Relaxed point defects in InTaO4 (P2/c)

Each is one defect in a periodic cell, named by the atoms that it adds and removes. Nearby atoms may have rearranged, and its site needn't be the most stable one. Unless it was free, the lattice is the bulk crystal's, which may come from another functional.

One interstitial Cu atom (CuIn8O32Ta8), relaxed in r2SCAN with the lattice free:
49
Lattice="4.7548 5.8344 5.1911 4.7574 -5.8231 5.1761 9.79 23.3129 0.0092" pbc="T T T"
O 1.394 2.304 0.309
O 6.287 13.973 0.351
Ta 2.422 3.849 1.231
Ta 7.311 15.572 1.296
O 3.73 5.067 2.009
O 8.554 16.789 2.059
O 3.414 2.293 2.255
O 8.344 13.968 2.284
O 6.213 9.333 2.92
O 11.125 21.043 2.943
O 6.002 6.517 3.106
O 10.799 18.302 3.128
In 4.819 -1.022 3.883
In 4.955 4.743 3.925
Ta 7.244 7.732 3.867
In 9.681 10.648 3.885
In 9.554 16.426 3.904
Ta 12.127 19.507 3.911
O 8.467 6.528 4.674
O 8.494 12.354 4.674
O 13.396 18.244 4.67
O 13.392 24.018 4.659
O 8.268 9.335 4.82
O 13.165 21.023 4.861
O 6.138 2.323 5.491
O 11.054 13.955 5.515
O 5.935 -0.714 5.715
O 10.829 10.947 5.7
O 10.801 16.76 5.689
O 5.947 5.14 5.753
Ta 7.188 3.909 6.499
In 9.618 6.852 6.477
In 9.626 12.687 6.488
Ta 12.057 15.559 6.498
In 14.507 18.518 6.493
In 14.505 24.354 6.462
O 13.305 16.772 7.25
O 8.445 5.105 7.251
O 8.178 2.303 7.443
O 13.077 13.964 7.439
O 11.015 9.32 8.092
O 15.863 21.023 8.126
O 10.751 6.528 8.287
O 15.634 18.207 8.306
Cu 16.955 22.784 8.745
Ta 12.002 7.717 9.07
Ta 16.887 19.385 9.083
O 17.905 21.023 10.036
O 12.991 9.321 10.057

One interstitial Ni atom (In16NiO64Ta16, charge +2, atomic moments summing to 1.9 μB), loosely relaxed in r2SCAN:
97
Lattice="9.6849 -5.7991 0.0099 -9.6849 -5.7991 -0.0099 0.2475 -5.7991 -10.3331" pbc="T T T"
O -3.211 -15.09 -9.993
O 1.617 -15.062 -9.997
O -3.239 -9.278 -10.017
O 1.625 -9.261 -10.016
O -3.426 -12.257 -9.873
O 1.397 -12.262 -9.833
O 6.258 -12.278 -9.825
O 1.413 -6.465 -9.827
In 0.243 -16.365 -9.05
Ta -2.204 -13.455 -9.078
In -4.64 -10.566 -9.06
In 0.229 -10.558 -9.071
Ta 2.644 -7.678 -9.05
Ta 2.644 -13.444 -9.05
In 5.059 -10.558 -9.028
Ta -2.193 -7.656 -9.032
O -5.808 -12.265 -8.285
O -0.969 -12.278 -8.276
O 3.893 -12.262 -8.267
O -0.97 -6.457 -8.238
O -1.158 -15.077 -8.092
O -6.013 -9.263 -8.113
O -1.185 -9.29 -8.116
O 3.663 -9.261 -8.084
O 1.578 -13.876 -7.434
O -3.263 -8.09 -7.431
O 1.565 -8.074 -7.422
O 6.401 -8.094 -7.424
O -3.499 -10.912 -7.27
O 1.322 -10.882 -7.256
O 6.203 -10.89 -7.221
O 1.318 -5.076 -7.217
In 0.167 -12.618 -6.474
Ta -7.075 -9.679 -6.515
Ta -2.244 -9.726 -6.511
Ta 2.551 -9.676 -6.489
Ta 7.433 -9.638 -6.532
In -4.673 -6.821 -6.479
In 4.97 -6.814 -6.471
In 0.154 -6.805 -6.446
O -5.872 -10.894 -5.699
O -1.03 -10.908 -5.679
O 3.787 -10.922 -5.738
O -1.073 -5.062 -5.557
O -6.053 -8.096 -5.507
O -1.232 -8.125 -5.515
O 3.623 -8.123 -5.469
O 8.405 -8.084 -5.503
O -3.346 -9.314 -4.871
O -8.164 -9.216 -4.911
O 6.346 -9.374 -4.782
O 1.514 -9.278 -4.841
O 1.291 -12.268 -4.674
O 1.297 -6.468 -4.676
O 6.11 -6.496 -4.671
O -3.544 -6.505 -4.626
In -4.768 -10.567 -3.888
In 0.124 -10.566 -3.889
In 4.7 -10.521 -3.91
Ta -2.322 -7.854 -3.888
Ta -7.164 -7.677 -3.908
Ta 2.519 -7.677 -3.87
Ta 7.362 -7.635 -3.879
Ni -2.322 -5.088 -3.888
In 0.341 -4.721 -3.856
O -1.1 -6.505 -3.15
O -1.068 -12.295 -3.097
O -5.941 -6.468 -3.101
O 3.75 -6.469 -3.094
O -1.304 -3.575 -2.986
O -6.157 -9.277 -2.936
O -1.298 -9.314 -2.905
O 3.522 -9.215 -2.865
O -3.411 -8.125 -2.26
O 1.41 -8.095 -2.27
O 6.321 -8.083 -2.253
O 1.418 -2.324 -2.298
O -3.57 -5.062 -2.22
O 1.228 -10.893 -2.078
O 6.07 -5.109 -2.087
O 1.254 -5.122 -2.028
Ta -2.4 -9.726 -1.265
Ta 2.43 -9.677 -1.263
In -4.798 -6.805 -1.331
In 0.03 -6.82 -1.297
In 4.873 -6.819 -1.294
Ta 2.491 -3.877 -1.277
In 0.071 -1.015 -1.297
Ta -2.392 -3.839 -1.235
O -5.962 -5.076 -0.56
O -1.145 -10.913 -0.507
O -1.163 -5.091 -0.544
O 3.719 -5.082 -0.51
O -1.38 -8.091 -0.344
O 3.464 -8.076 -0.332
O -1.36 -2.295 -0.342
O 3.475 -2.275 -0.345

One interstitial Ni atom (In16NiO64Ta16, charge +4), loosely relaxed in r2SCAN:
97
Lattice="9.6849 -5.7991 0.0099 -9.6849 -5.7991 -0.0099 0.2475 -5.7991 -10.3331" pbc="T T T"
O -3.207 -15.108 -9.967
O 1.62 -15.077 -9.982
O -3.266 -9.3 -10.003
O 1.614 -9.274 -10.01
O -3.423 -12.248 -9.906
O 1.384 -12.273 -9.826
O 6.265 -12.294 -9.826
O 1.41 -6.481 -9.807
Ta -2.212 -13.437 -9.099
In -4.678 -10.595 -9.053
In 0.237 -10.58 -9.058
In 0.27 -16.392 -9.039
Ta 2.637 -13.444 -9.04
In 5.039 -10.58 -9.023
Ta 2.64 -7.709 -9.041
Ta -2.198 -7.638 -8.993
O -5.817 -12.282 -8.284
O -0.989 -12.293 -8.258
O 3.893 -12.274 -8.257
O -0.986 -6.448 -8.188
O -1.142 -15.098 -8.089
O -6.029 -9.281 -8.112
O -1.201 -9.308 -8.124
O 3.66 -9.276 -8.073
O 1.571 -13.883 -7.428
O -3.256 -8.083 -7.409
O 1.567 -8.098 -7.407
O 6.389 -8.113 -7.407
O -3.51 -10.93 -7.27
O 1.308 -10.897 -7.24
O 6.202 -10.896 -7.212
O 1.262 -5.076 -7.155
Ta 7.424 -9.608 -6.597
In 0.165 -12.633 -6.457
Ta -2.242 -9.755 -6.528
Ta -7.079 -9.677 -6.514
Ta 2.542 -9.696 -6.482
In -4.678 -6.818 -6.466
In 4.935 -6.812 -6.462
In 0.161 -6.85 -6.427
O -5.893 -10.906 -5.686
O -1.055 -10.924 -5.652
O 3.789 -10.947 -5.735
O -1.228 -8.157 -5.498
O -6.04 -8.107 -5.494
O 8.366 -8.104 -5.5
O 3.64 -8.155 -5.44
O -1.188 -5.051 -5.401
O -3.382 -9.295 -4.879
O -8.178 -9.187 -4.924
O 1.523 -9.288 -4.828
O 1.289 -12.268 -4.666
O 6.379 -9.506 -4.692
O 1.265 -6.486 -4.658
O 6.093 -6.528 -4.661
O -3.446 -6.424 -4.579
In -4.796 -10.577 -3.877
In 0.139 -10.578 -3.882
In 4.618 -10.514 -3.897
Ta -2.329 -7.953 -3.88
Ta -7.168 -7.683 -3.904
Ta 2.512 -7.684 -3.857
Ta 7.358 -7.627 -3.869
Ni -2.328 -5.077 -3.88
In 0.41 -4.716 -3.853
O -1.211 -6.424 -3.18
O -1.063 -12.326 -3.086
O -5.921 -6.484 -3.101
O 3.738 -6.469 -3.084
O -1.349 -3.708 -3.057
O -6.178 -9.287 -2.929
O -1.273 -9.294 -2.88
O 3.521 -9.186 -2.834
O -3.469 -5.05 -2.359
O -3.428 -8.157 -2.261
O 1.384 -8.105 -2.264
O 1.389 -2.354 -2.308
O 6.347 -8.105 -2.238
O 1.236 -10.904 -2.072
O 6.083 -5.125 -2.096
O 1.24 -5.147 -2.014
In -4.817 -6.849 -1.333
In 0.021 -6.817 -1.291
In 4.863 -6.834 -1.293
Ta 2.487 -3.896 -1.266
In 0.096 -1.012 -1.284
Ta -2.414 -9.754 -1.23
Ta 2.424 -9.677 -1.244
Ta -2.395 -3.809 -1.152
O -5.919 -5.076 -0.603
O -1.146 -10.93 -0.488
O -1.175 -5.097 -0.535
O 3.72 -5.098 -0.509
O -1.4 -8.083 -0.35
O 3.456 -8.083 -0.321
O -1.36 -2.315 -0.341
O 3.462 -2.298 -0.341

One interstitial Ni atom (In16NiO64Ta16), loosely relaxed in r2SCAN:
97
Lattice="9.6849 -5.7991 0.0099 -9.6849 -5.7991 -0.0099 0.2475 -5.7991 -10.3331" pbc="T T T"
O -3.215 -15.102 -10.014
O 1.639 -15.1 -9.995
O -3.208 -9.292 -9.996
O 1.618 -9.313 -9.991
O -3.437 -12.304 -9.824
O 1.403 -12.303 -9.807
O 6.255 -12.287 -9.815
O 1.396 -6.506 -9.818
Ta -2.201 -13.514 -9.055
In -4.63 -10.57 -9.07
In 0.235 -16.374 -9.044
Ta 2.664 -13.492 -9.041
In 0.2 -10.587 -9.025
In 5.071 -10.565 -9.02
Ta -2.189 -7.683 -9.045
Ta 2.617 -7.72 -9.045
O -5.842 -12.279 -8.306
O -0.952 -6.483 -8.261
O -0.975 -12.309 -8.221
O 3.885 -12.288 -8.245
O -1.162 -15.11 -8.083
O -6.011 -9.291 -8.08
O -1.153 -9.267 -8.068
O 3.67 -9.282 -8.04
O 6.381 -8.195 -7.479
O 1.588 -13.925 -7.425
O -3.269 -8.072 -7.422
O 1.565 -8.119 -7.404
O 1.364 -10.934 -7.252
O -3.493 -10.809 -7.307
O 6.194 -10.939 -7.227
O 1.359 -5.117 -7.234
In 0.229 -12.656 -6.454
Ta -7.089 -9.715 -6.464
Ta 7.441 -9.737 -6.465
In 4.842 -6.932 -6.505
In 0.169 -6.828 -6.458
Ta 2.564 -9.729 -6.436
Ta -2.251 -9.617 -6.442
In -4.685 -6.829 -6.442
Ni -2.611 -11.972 -5.922
O -5.86 -10.924 -5.682
O -0.927 -10.863 -5.682
O 3.816 -10.914 -5.657
O -1.013 -5.129 -5.672
O -6.073 -8.122 -5.484
O -1.234 -8.075 -5.466
O 8.484 -8.145 -5.523
O 3.567 -8.147 -5.445
O 6.356 -9.285 -4.85
O -8.172 -9.3 -4.844
O 1.491 -9.304 -4.825
O -3.361 -9.242 -4.822
O 1.302 -12.295 -4.642
O -3.555 -6.468 -4.643
O 1.28 -6.496 -4.648
O 6.015 -6.509 -4.401
In 4.947 -10.555 -3.86
In -4.771 -10.536 -3.864
Ta -7.159 -7.701 -3.864
Ta -2.329 -7.672 -3.85
In 0.107 -4.775 -3.871
In 0.11 -10.574 -3.841
Ta 2.496 -7.692 -3.835
Ta 7.393 -7.731 -3.846
O -1.063 -12.301 -3.093
O -5.922 -6.493 -3.097
O -1.083 -6.478 -3.074
O 3.699 -6.472 -3.047
O -6.147 -9.286 -2.889
O -1.308 -9.289 -2.908
O 3.538 -9.289 -2.893
O -1.291 -3.506 -2.895
O -3.398 -8.103 -2.241
O 1.415 -8.13 -2.237
O 6.288 -8.131 -2.213
O 1.441 -2.32 -2.244
O 1.23 -10.925 -2.052
O -3.625 -5.116 -2.064
O 1.219 -5.12 -2.061
O 6.04 -5.091 -2.04
Ta -2.379 -9.719 -1.292
Ta 2.459 -9.714 -1.279
In -4.812 -6.845 -1.291
In 0.031 -6.83 -1.276
In 4.891 -6.832 -1.291
Ta -2.391 -3.915 -1.277
Ta 2.454 -3.928 -1.271
In 0.035 -1.047 -1.288
O -1.142 -10.921 -0.513
O -5.99 -5.125 -0.524
O -1.153 -5.124 -0.491
O 3.687 -5.121 -0.481
O -1.355 -8.125 -0.322
O 3.487 -8.115 -0.32
O -1.357 -2.318 -0.32
O 3.472 -2.325 -0.312

One interstitial Ni atom (In16NiO64Ta16, charge -2), loosely relaxed in r2SCAN:
97
Lattice="9.6849 -5.7991 0.0099 -9.6849 -5.7991 -0.0099 0.2475 -5.7991 -10.3331" pbc="T T T"
O -3.206 -15.102 -10.104
O 1.632 -15.074 -9.991
O 1.59 -9.284 -10.018
O -3.483 -12.292 -9.88
O -3.263 -9.261 -9.938
O 1.426 -12.275 -9.826
O 6.237 -12.246 -9.804
O 1.404 -6.485 -9.798
Ta -2.214 -13.5 -9.127
In 0.225 -16.334 -9.025
Ta 2.681 -13.46 -9.043
In -4.63 -10.622 -9.044
In 0.197 -10.552 -9.016
In 5.116 -10.481 -8.98
Ta 2.622 -7.71 -9.018
Ta -2.217 -7.646 -9.03
O -1.027 -12.235 -8.463
O 3.893 -12.254 -8.257
O -0.947 -6.458 -8.305
O -5.827 -12.317 -8.239
O -1.125 -14.994 -8.062
O -5.971 -9.287 -8.111
O 3.575 -9.318 -8.062
O -1.2 -9.247 -8.066
O 6.232 -8.256 -7.652
O 1.642 -13.93 -7.432
O -3.305 -8.051 -7.412
O 1.504 -8.118 -7.412
O -3.487 -10.936 -7.246
O 1.295 -10.944 -7.214
O 6.203 -10.847 -7.185
O 1.368 -5.087 -7.231
In 0.129 -12.865 -6.486
Ta -7.02 -9.724 -6.476
Ta -2.321 -9.619 -6.461
In 0.13 -6.803 -6.471
In -4.653 -6.727 -6.451
Ta 2.504 -9.733 -6.436
Ta 7.473 -9.543 -6.391
In 5.014 -6.947 -6.436
Ni -2.117 -12.354 -5.855
O -1.134 -5.232 -5.784
O -5.806 -10.951 -5.726
O 3.772 -10.889 -5.645
O -1.043 -10.708 -5.614
O -6.025 -8.087 -5.528
O 3.535 -8.107 -5.482
O -1.286 -8.047 -5.5
O 8.85 -8.775 -4.978
O -7.982 -9.382 -4.805
O -3.394 -9.253 -4.842
O 1.459 -9.297 -4.811
O 6.282 -9.281 -4.802
O 1.314 -12.325 -4.652
O 1.247 -6.483 -4.653
O -3.595 -6.471 -4.606
O 6.056 -6.495 -4.543
In 0.017 -4.699 -3.958
In -4.751 -10.582 -3.878
Ta -7.139 -7.718 -3.905
Ta -2.326 -7.662 -3.881
Ta 2.476 -7.673 -3.864
In 0.111 -10.635 -3.85
In 4.916 -10.549 -3.842
Ta 7.463 -7.803 -3.844
O -5.93 -6.487 -3.103
O -1.1 -6.457 -3.097
O 3.694 -6.47 -3.061
O -1.066 -12.293 -3.026
O -1.296 -9.285 -2.951
O -6.087 -9.276 -2.861
O 3.501 -9.278 -2.901
O -1.301 -3.487 -2.706
O -3.395 -8.115 -2.268
O 1.473 -2.297 -2.252
O 1.407 -8.094 -2.238
O 6.244 -8.128 -2.207
O 1.212 -5.077 -2.111
O 6.066 -5.119 -2.069
O 1.224 -10.914 -2.041
O -3.663 -5.121 -2.048
Ta -2.353 -9.729 -1.346
Ta 2.444 -9.691 -1.277
In -4.834 -6.869 -1.323
In 0.025 -6.766 -1.296
In 4.888 -6.804 -1.286
Ta 2.451 -3.917 -1.29
In 0.039 -1.068 -1.257
Ta -2.462 -3.908 -1.224
O -1.119 -10.895 -0.504
O -6.013 -5.108 -0.518
O -1.168 -5.091 -0.492
O 3.695 -5.085 -0.467
O -1.358 -8.113 -0.389
O 3.481 -8.091 -0.333
O -1.396 -2.294 -0.28
O 3.459 -2.308 -0.292

One interstitial Ni atom (In16NiO64Ta16, charge -1, atomic moments summing to 0.8 μB), loosely relaxed in r2SCAN:
97
Lattice="9.6849 -5.7991 0.0099 -9.6849 -5.7991 -0.0099 0.2475 -5.7991 -10.3331" pbc="T T T"
O -3.22 -15.108 -10.019
O 1.632 -15.092 -9.987
O -3.243 -9.276 -9.985
O 1.614 -9.309 -10.007
O -3.47 -12.313 -9.821
O 1.419 -12.286 -9.843
O 6.238 -12.277 -9.825
O 1.402 -6.504 -9.801
Ta -2.195 -13.508 -9.079
In 0.226 -16.362 -9.033
Ta 2.645 -13.481 -9.043
In -4.618 -10.59 -9.035
In 0.204 -10.568 -9.022
In 5.049 -10.566 -9.045
Ta -2.209 -7.673 -9.044
Ta 2.634 -7.722 -9.042
O -0.956 -12.291 -8.389
O -5.831 -12.3 -8.27
O 3.874 -12.278 -8.256
O -0.956 -6.483 -8.283
O -1.165 -15.083 -8.055
O -5.998 -9.289 -8.088
O -1.2 -9.268 -8.085
O 3.664 -9.288 -8.044
O 1.594 -13.925 -7.43
O -3.304 -8.063 -7.426
O 1.539 -8.141 -7.426
O 6.455 -8.095 -7.379
O -3.511 -10.905 -7.225
O 1.352 -10.94 -7.247
O 6.162 -10.908 -7.236
O 1.348 -5.107 -7.227
Ta -7.074 -9.712 -6.472
In 0.168 -6.852 -6.474
In 4.922 -6.895 -6.457
In 0.142 -12.752 -6.439
Ta 2.543 -9.735 -6.437
Ta 7.432 -9.746 -6.433
Ta -2.292 -9.605 -6.442
In -4.697 -6.799 -6.449
Ni -2.195 -12.054 -5.846
O -5.855 -10.928 -5.698
O -1.092 -5.263 -5.733
O 3.799 -10.908 -5.649
O -0.903 -10.657 -5.642
O -6.065 -8.106 -5.504
O 3.548 -8.115 -5.472
O -1.281 -8.037 -5.481
O 8.7 -8.562 -5.231
O -8.091 -9.332 -4.822
O -3.383 -9.253 -4.822
O 1.489 -9.294 -4.819
O 6.321 -9.295 -4.842
O 1.255 -6.482 -4.652
O 1.317 -12.29 -4.629
O -3.59 -6.474 -4.632
O 6.008 -6.537 -4.58
In 0.032 -4.702 -3.955
In -4.761 -10.573 -3.875
Ta -7.15 -7.7 -3.879
Ta -2.336 -7.665 -3.861
Ta 2.479 -7.677 -3.859
Ta 7.441 -7.742 -3.872
In 0.127 -10.584 -3.812
In 4.928 -10.549 -3.85
O -5.924 -6.487 -3.089
O -1.105 -6.453 -3.094
O 3.704 -6.475 -3.067
O -1.064 -12.288 -3.043
O -6.119 -9.284 -2.882
O -1.311 -9.278 -2.912
O 3.521 -9.281 -2.893
O -1.293 -3.487 -2.819
O -3.403 -8.103 -2.238
O 1.407 -8.115 -2.245
O 6.271 -8.121 -2.243
O 1.454 -2.307 -2.245
O -3.642 -5.117 -2.057
O 1.198 -5.09 -2.116
O 6.056 -5.109 -2.062
O 1.233 -10.92 -2.024
Ta -2.38 -9.717 -1.305
Ta 2.466 -9.698 -1.27
In -4.823 -6.848 -1.294
In 0.02 -6.792 -1.302
In 4.886 -6.836 -1.305
Ta -2.423 -3.904 -1.265
Ta 2.437 -3.929 -1.304
In 0.037 -1.054 -1.265
O -1.139 -10.903 -0.502
O -5.992 -5.112 -0.507
O -1.164 -5.099 -0.5
O 3.677 -5.123 -0.508
O -1.357 -8.121 -0.352
O 3.477 -8.104 -0.325
O -1.38 -2.305 -0.306
O 3.47 -2.327 -0.308

One interstitial Ni atom (In16NiO64Ta16, charge +1, atomic moments summing to 1 μB), loosely relaxed in r2SCAN:
97
Lattice="9.6849 -5.7991 0.0099 -9.6849 -5.7991 -0.0099 0.2475 -5.7991 -10.3331" pbc="T T T"
O -3.219 -15.077 -10.014
O 1.6 -15.045 -9.999
O -3.226 -9.269 -9.999
O 1.62 -9.273 -10.019
O -3.45 -12.279 -9.822
O 1.405 -12.251 -9.834
O 6.251 -12.271 -9.83
O 1.409 -6.477 -9.832
Ta -2.198 -13.468 -9.056
Ta 2.645 -13.444 -9.05
In -4.627 -10.559 -9.061
In 0.218 -10.551 -9.062
Ta -2.199 -7.668 -9.054
Ta 2.643 -7.679 -9.051
In 0.231 -16.359 -9.049
In 5.07 -10.55 -9.039
O -5.805 -12.276 -8.281
O -0.962 -12.272 -8.272
O 3.885 -12.25 -8.267
O -0.946 -6.48 -8.289
O -1.17 -15.069 -8.11
O -1.177 -9.279 -8.096
O 3.669 -9.272 -8.081
O -5.997 -9.246 -8.112
O 1.579 -13.878 -7.434
O -3.263 -8.084 -7.429
O 1.57 -8.101 -7.433
O 6.417 -8.099 -7.415
O -3.498 -10.898 -7.256
O 1.336 -10.891 -7.251
O 1.395 -5.099 -7.276
O 6.209 -10.893 -7.232
In 0.166 -12.615 -6.47
Ta -7.065 -9.685 -6.517
Ta -2.252 -9.704 -6.493
Ta 2.574 -9.694 -6.478
Ta 7.461 -9.683 -6.494
In -4.675 -6.81 -6.484
In 0.177 -6.832 -6.491
In 4.989 -6.824 -6.475
O -0.906 -5.07 -5.786
O -5.855 -10.892 -5.702
O -1.028 -10.898 -5.679
O 3.803 -10.914 -5.694
O -6.053 -8.088 -5.505
O -1.233 -8.1 -5.507
O 3.618 -8.116 -5.48
O 8.427 -8.093 -5.491
O -3.343 -9.289 -4.859
O -8.154 -9.241 -4.908
O 1.513 -9.282 -4.847
O 6.35 -9.349 -4.797
O 1.284 -12.274 -4.667
O -3.552 -6.475 -4.653
O 1.303 -6.486 -4.692
O 6.118 -6.488 -4.672
In -4.758 -10.558 -3.891
In 0.114 -10.557 -3.886
Ta -2.322 -7.775 -3.889
Ta -7.164 -7.684 -3.905
Ta 2.52 -7.684 -3.873
Ta 7.362 -7.641 -3.879
Ni -2.318 -5.046 -3.88
In 0.276 -4.748 -3.918
In 4.765 -10.548 -3.85
O -1.077 -12.286 -3.097
O -5.947 -6.486 -3.087
O -1.09 -6.477 -3.123
O 3.757 -6.475 -3.102
O -1.302 -3.545 -2.964
O -6.158 -9.283 -2.931
O -1.3 -9.288 -2.916
O 3.51 -9.241 -2.87
O -3.41 -8.099 -2.269
O 1.41 -8.087 -2.272
O 6.299 -8.092 -2.267
O 1.424 -2.317 -2.287
O 1.21 -10.892 -2.075
O 1.237 -5.115 -2.072
O 6.069 -5.098 -2.088
O -3.744 -5.067 -1.99
Ta -2.391 -9.703 -1.284
Ta 2.421 -9.685 -1.26
In -4.822 -6.832 -1.286
In 0.032 -6.811 -1.293
In 4.876 -6.815 -1.297
Ta -2.419 -3.883 -1.274
Ta 2.466 -3.895 -1.289
In 0.05 -1.025 -1.293
O -1.147 -10.898 -0.52
O -6.042 -5.1 -0.5
O -1.17 -5.095 -0.535
O 3.704 -5.092 -0.515
O -1.376 -2.301 -0.351
O -1.38 -8.085 -0.346
O 3.463 -8.08 -0.333
O 3.472 -2.304 -0.333

One interstitial Ni atom (In16NiO64Ta16, charge +3, atomic moments summing to 1 μB), loosely relaxed in r2SCAN:
97
Lattice="9.6849 -5.7991 0.0099 -9.6849 -5.7991 -0.0099 0.2475 -5.7991 -10.3331" pbc="T T T"
O -3.215 -15.102 -9.978
O 1.608 -15.061 -9.982
O -3.264 -9.293 -9.983
O 1.615 -9.274 -10.01
O -3.437 -12.259 -9.865
O 1.388 -12.263 -9.829
O 6.257 -12.288 -9.824
O 1.409 -6.485 -9.817
Ta -2.213 -13.449 -9.075
In 0.23 -10.573 -9.059
In 0.263 -16.387 -9.048
Ta 2.637 -13.438 -9.041
In -4.672 -10.589 -9.044
In 5.046 -10.573 -9.023
Ta -2.196 -7.651 -9.017
Ta 2.639 -7.702 -9.041
O -5.816 -12.285 -8.275
O -0.981 -12.288 -8.259
O 3.889 -12.264 -8.254
O -0.971 -6.46 -8.228
O -1.144 -15.092 -8.108
O -6.017 -9.262 -8.11
O -1.193 -9.303 -8.114
O 3.66 -9.276 -8.073
O 1.575 -13.88 -7.426
O -3.255 -8.082 -7.41
O 1.564 -8.096 -7.409
O 6.407 -8.115 -7.404
O -3.507 -10.924 -7.259
O 1.315 -10.895 -7.24
O 6.208 -10.899 -7.217
O 1.322 -5.087 -7.205
Ta 7.467 -9.655 -6.573
In 0.163 -12.629 -6.458
Ta -7.07 -9.682 -6.518
Ta -2.243 -9.74 -6.519
Ta 2.549 -9.695 -6.479
In -4.671 -6.813 -6.466
In 4.956 -6.826 -6.466
In 0.156 -6.824 -6.442
O -5.877 -10.903 -5.692
O -1.049 -10.918 -5.654
O 3.794 -10.937 -5.719
O -1.061 -5.06 -5.56
O -6.038 -8.098 -5.493
O -1.23 -8.144 -5.498
O 8.381 -8.108 -5.497
O 3.634 -8.148 -5.447
O -3.374 -9.297 -4.873
O -8.167 -9.205 -4.923
O 1.52 -9.293 -4.828
O 1.286 -12.275 -4.665
O 6.384 -9.493 -4.708
O 1.283 -6.49 -4.67
O 6.099 -6.53 -4.66
O -3.469 -6.432 -4.58
In -4.786 -10.58 -3.88
In 0.13 -10.579 -3.878
In 4.652 -10.532 -3.872
Ta -2.329 -7.92 -3.879
Ta -7.17 -7.689 -3.902
Ta 2.513 -7.69 -3.858
Ta 7.358 -7.645 -3.869
Ni -2.328 -5.076 -3.88
In 0.378 -4.732 -3.878
O -1.189 -6.431 -3.179
O -1.069 -12.329 -3.089
O -5.94 -6.489 -3.09
O 3.743 -6.477 -3.085
O -1.354 -3.694 -3.041
O -6.176 -9.293 -2.931
O -1.282 -9.296 -2.886
O 3.51 -9.206 -2.836
O -3.428 -8.145 -2.261
O 1.381 -8.098 -2.266
O 1.395 -2.348 -2.302
O 6.334 -8.108 -2.242
O -3.595 -5.061 -2.199
O 1.22 -10.903 -2.065
O 6.077 -5.119 -2.093
O 1.235 -5.137 -2.03
In -4.812 -6.823 -1.316
In 0.015 -6.812 -1.292
In 4.866 -6.83 -1.291
Ta 2.48 -3.895 -1.27
In 0.073 -1.027 -1.282
Ta -2.413 -9.74 -1.238
Ta 2.414 -9.681 -1.241
Ta -2.438 -3.856 -1.176
O -5.979 -5.087 -0.552
O -1.15 -10.923 -0.498
O -1.18 -5.1 -0.53
O 3.714 -5.096 -0.508
O -1.403 -8.082 -0.349
O 3.453 -8.081 -0.322
O -1.378 -2.316 -0.344
O 3.465 -2.296 -0.34

One interstitial B atom (BIn16O64Ta16, charge +3), loosely relaxed in r2SCAN:
97
Lattice="9.6849 -5.7991 0.0099 -9.6849 -5.7991 -0.0099 0.2475 -5.7991 -10.3331" pbc="T T T"
O -3.212 -15.095 -10.004
O 1.649 -15.103 -10.029
O 1.577 -9.275 -9.999
O -3.204 -9.336 -9.929
O -3.423 -12.279 -9.84
O 1.425 -12.308 -9.791
O 6.245 -12.266 -9.834
O 1.381 -6.477 -9.8
Ta -2.186 -13.478 -9.062
Ta 2.694 -13.517 -9.076
In -4.666 -10.613 -9.051
Ta -2.173 -7.63 -9.099
In 0.242 -16.332 -9.027
In 0.237 -10.578 -9.009
In 5.036 -10.543 -9.044
Ta 2.605 -7.694 -9.038
O -5.832 -12.285 -8.284
O 3.885 -12.285 -8.261
O -0.948 -12.302 -8.228
O -0.984 -6.46 -8.244
O -5.99 -9.305 -8.066
O -1.177 -9.252 -8.068
O 3.65 -9.284 -8.07
O -1.173 -15.061 -8.038
O 1.598 -14.006 -7.484
O -3.328 -8.05 -7.462
O 1.56 -8.105 -7.403
O 6.379 -8.104 -7.425
O -3.499 -10.899 -7.223
O 1.322 -10.882 -7.208
O 6.186 -10.922 -7.238
O 1.353 -5.137 -7.229
In 0.385 -12.673 -6.563
Ta -2.401 -9.507 -6.56
Ta -7.085 -9.748 -6.465
Ta 7.359 -9.71 -6.508
In 0.153 -6.819 -6.452
In 4.93 -6.845 -6.5
Ta 2.588 -9.679 -6.448
In -4.753 -6.814 -6.439
O -5.827 -10.935 -5.663
O 3.823 -10.896 -5.669
O -1.027 -4.979 -5.655
O -1.4 -13.414 -5.579
O -1.252 -11.033 -5.647
O -6.122 -8.118 -5.496
O -1.237 -8.142 -5.495
O 3.631 -8.133 -5.482
B -2.011 -12.171 -5.43
O -8.226 -9.276 -4.883
O -3.381 -9.257 -4.868
O -3.266 -12.237 -4.821
O 1.492 -9.288 -4.833
O 6.403 -9.235 -4.795
O 1.238 -12.279 -4.662
O -3.541 -6.484 -4.68
O 1.305 -6.51 -4.67
In 0.117 -10.568 -3.856
In 4.931 -10.604 -3.866
In -4.759 -10.505 -3.865
Ta -7.194 -7.697 -3.875
Ta -2.326 -7.689 -3.852
Ta 2.538 -7.709 -3.864
In 0.164 -4.84 -3.87
Ta 7.346 -7.947 -3.543
O 3.85 -6.511 -3.165
O -1.136 -12.359 -3.08
O -5.939 -6.512 -3.109
O -1.068 -6.511 -3.085
O -6.198 -9.286 -2.918
O -1.325 -9.331 -2.934
O 3.548 -9.309 -2.925
O -1.295 -3.564 -2.849
O -3.405 -8.119 -2.26
O 1.481 -8.107 -2.25
O 1.388 -2.321 -2.266
O 1.22 -10.929 -2.077
O 6.177 -8.144 -2.136
O -3.611 -5.125 -2.075
O 6.065 -5.13 -2.098
O 1.211 -5.137 -2.046
Ta -2.387 -9.728 -1.288
Ta 2.472 -9.737 -1.304
In -4.83 -6.87 -1.294
In 0.071 -6.875 -1.27
In 4.798 -6.75 -1.263
Ta 2.414 -3.887 -1.278
In 0.055 -1.01 -1.265
Ta -2.416 -4.034 -1.133
O -1.155 -10.922 -0.493
O -5.98 -5.139 -0.54
O 3.662 -5.086 -0.499
O -1.148 -5.191 -0.445
O -1.402 -2.322 -0.367
O -1.361 -8.128 -0.326
O 3.514 -8.141 -0.336
O 3.44 -2.312 -0.322
